Relaxed structures: I4/m Nb5Te4(110) on Im-3m Nb(100)

4 cells of Nb5Te4(110) on 10 of Nb(100), with [001] along [02-1]; the film is strained by +0.8% and +0.0% in the plane and −0.1% along its normal. The learned potential PET-MAD placed the film on the substrate, for up to three pairs of terminations. DFT then relaxed up to 6 Å on each side of the interface, with the rest of the substrate held and the rest of the film rigid, and the same atoms of each slab alone.

The interface (110 Nb and 32 Te atoms), relaxed in r2SCAN+rVV10:
142
Lattice="3.2942 6.5885 0 -13.177 6.5885 0 0 0 38.4" pbc="T T F"
Nb -3.298 3.288 7.289
Nb -0.004 3.288 7.289
Nb -9.886 6.582 7.289
Nb -6.592 6.583 7.289
Nb -3.298 6.582 7.289
Nb -0.004 6.583 7.289
Nb 3.291 6.583 7.289
Nb -9.886 9.877 7.289
Nb -6.592 9.877 7.289
Nb -3.298 9.877 7.289
Nb -1.649 1.645 8.755
Nb -8.237 4.939 8.755
Nb -4.943 4.939 8.755
Nb -1.649 4.939 8.755
Nb 1.646 4.939 8.755
Nb -11.531 8.233 8.755
Nb -8.237 8.233 8.755
Nb -4.943 8.233 8.755
Nb -1.649 8.233 8.755
Nb -8.237 11.527 8.755
Nb 0 0.001 10.415
Nb -6.588 3.295 10.415
Nb -3.294 3.295 10.415
Nb 0 3.295 10.415
Nb -9.882 6.589 10.415
Nb -6.588 6.589 10.415
Nb -3.294 6.589 10.415
Nb 0.001 6.589 10.415
Nb -9.882 9.883 10.415
Nb -6.588 9.883 10.415
Nb -1.647 1.647 12.079
Nb -8.236 4.941 12.079
Nb -4.941 4.941 12.079
Nb -1.647 4.941 12.079
Nb 1.647 4.941 12.079
Nb -11.53 8.236 12.079
Nb -8.236 8.236 12.079
Nb -4.941 8.236 12.079
Nb -1.647 8.236 12.079
Nb -8.236 11.53 12.079
Nb -3.278 3.319 13.697
Nb -0.012 3.367 13.672
Nb -9.867 6.508 13.7
Nb -6.591 6.521 13.719
Nb -3.293 6.589 13.687
Nb 0.035 6.658 13.729
Nb -6.61 9.809 13.749
Nb -3.326 9.834 13.733
Nb -9.886 9.877 13.732
Nb -0.011 0.014 13.75
Nb -11.451 8.298 15.227
Nb -4.923 4.864 15.335
Nb -1.633 5.119 15.306
Nb -1.666 8.288 15.314
Nb -1.604 1.803 15.418
Nb -8.341 4.719 15.378
Nb 1.731 5.089 15.384
Nb -8.328 8.027 15.393
Nb -5 8.084 15.36
Nb -8.318 11.458 15.374
Nb 0.021 3.634 16.721
Nb -6.671 6.181 16.861
Nb -12.852 6.958 16.897
Nb -3.295 3.579 16.992
Nb -9.929 6.209 17.034
Nb -0.053 6.91 17.029
Nb -3.377 9.502 17.039
Nb -6.979 9.561 16.985
Nb -9.991 9.673 17.03
Nb -3.235 6.577 17.136
Te -5.231 7.971 18.709
Te 2.041 6.129 18.9
Nb -1.884 2.319 19.064
Te 0.92 2.798 19.128
Nb -8.007 7.202 19.135
Te -6.573 4.67 19.197
Nb -0.569 5.228 19.227
Nb -5.98 10.707 19.25
Te -1.347 8.018 19.548
Te -3.204 4.802 19.641
Te -8.724 9.848 19.64
Te -10.625 6.511 19.749
Nb -3.728 9.071 20.929
Nb 0.242 0.829 21.002
Nb 2.172 4.441 21.034
Nb -5.217 6.198 20.997
Nb -6.531 8.659 21.444
Nb -0.829 3.627 21.454
Nb -8.198 5.407 21.467
Nb 0.812 6.954 21.463
Nb -3.648 2.987 21.869
Nb -2.025 6.36 21.858
Nb -9.372 8.046 21.875
Nb -7.79 11.289 21.894
Te -5.928 4.195 22.95
Te -11.705 9.115 23.008
Te -4.212 7.501 23.209
Te -10 12.396 23.243
Nb -1.187 1.819 23.647
Nb 0.46 5.113 23.647
Nb -6.952 6.76 23.647
Nb -5.305 10.054 23.647
Te -2.286 4.435 23.94
Te -9.698 6.082 23.94
Te -0.639 7.729 23.94
Te -8.051 9.376 23.94
Te -0.132 1.325 26.171
Te 1.515 4.619 26.171
Te -5.897 6.266 26.171
Te -4.25 9.56 26.171
Nb -1.228 3.947 26.462
Nb -8.64 5.594 26.462
Nb 0.419 7.241 26.462
Nb -6.993 8.888 26.462
Te -3.938 3.234 26.966
Te -2.291 6.528 26.966
Te -9.703 8.175 26.966
Te -8.056 11.47 26.966
Nb 1.216 2.716 28.259
Nb -6.196 4.364 28.259
Nb 2.863 6.011 28.259
Nb -4.549 7.658 28.259
Nb -1.69 2.118 28.588
Nb -0.043 5.412 28.588
Nb -7.455 7.059 28.588
Nb -5.808 10.353 28.588
Nb -2.899 4.776 29.117
Nb -10.311 6.423 29.117
Nb -1.252 8.07 29.117
Nb -8.664 9.717 29.117
Nb -0.407 3.528 30.523
Nb -7.819 5.175 30.523
Te -5.099 5.872 30.472
Nb 1.24 6.823 30.523
Te -12.511 7.519 30.472
Nb -6.172 8.47 30.523
Te -3.452 9.167 30.472
Te -10.864 10.814 30.472
Te -3.067 2.798 31.219
Te -1.42 6.093 31.219
Te -8.832 7.74 31.219
Te -7.185 11.034 31.219

The strained slab of I4/m Nb5Te4(110) alone (40 Nb and 32 Te atoms), relaxed in r2SCAN+rVV10:
72
Lattice="3.2942 6.5885 0 -13.177 6.5885 0 0 0 25.92" pbc="T T F"
Te 0.808 2.917 6.469
Te -6.624 4.525 6.469
Te 2.24 6.284 6.836
Te -5.164 7.946 6.837
Nb -1.749 2.384 7.511
Nb -0.33 5.279 7.538
Nb -7.731 6.891 7.512
Nb -5.901 10.606 7.538
Te -1.283 8.077 7.714
Te -8.712 9.693 7.715
Te -3.094 4.841 7.888
Te -10.504 6.493 7.888
Nb 0.364 1.319 8.859
Nb 1.863 4.162 8.856
Nb -5.614 5.837 8.859
Nb -3.691 9.521 8.856
Nb 0.885 7.002 9.488
Nb -6.551 8.602 9.489
Nb -0.834 3.7 9.665
Nb -8.236 5.366 9.665
Nb -3.666 2.957 9.985
Nb -1.837 6.39 9.981
Nb -9.338 8.08 9.985
Nb -7.695 11.149 9.981
Te -4.299 7.51 10.925
Te -10.069 12.442 10.926
Te -5.929 4.194 11.162
Te -11.688 9.148 11.161
Nb -1.18 1.823 11.783
Nb 0.467 5.118 11.783
Nb -6.945 6.765 11.783
Nb -5.298 10.059 11.783
Te -2.279 4.439 12.076
Te -9.691 6.087 12.076
Te -0.632 7.734 12.076
Te -8.044 9.381 12.076
Te -0.125 1.33 14.306
Te 1.522 4.624 14.306
Te -5.89 6.271 14.306
Te -4.242 9.565 14.306
Nb -1.221 3.952 14.597
Nb -8.633 5.599 14.597
Nb 0.426 7.246 14.597
Nb -6.986 8.893 14.597
Te -3.931 3.239 15.101
Te -2.284 6.533 15.101
Te -9.696 8.18 15.101
Te -8.049 11.475 15.101
Nb 1.223 2.721 16.395
Nb -6.189 4.368 16.395
Nb 2.87 6.016 16.395
Nb -4.542 7.663 16.395
Nb -1.683 2.122 16.724
Nb -0.036 5.417 16.724
Nb -7.448 7.064 16.724
Nb -5.801 10.358 16.724
Nb -2.892 4.78 17.253
Nb -10.304 6.428 17.253
Nb -1.245 8.075 17.253
Nb -8.657 9.722 17.253
Te -5.092 5.877 18.608
Te -12.504 7.524 18.608
Te -3.445 9.171 18.608
Te -10.857 10.819 18.608
Nb -0.4 3.533 18.659
Nb -7.812 5.18 18.659
Nb 1.248 6.827 18.659
Nb -6.165 8.475 18.659
Te -3.06 2.803 19.355
Te -1.413 6.098 19.355
Te -8.825 7.745 19.355
Te -7.178 11.039 19.355
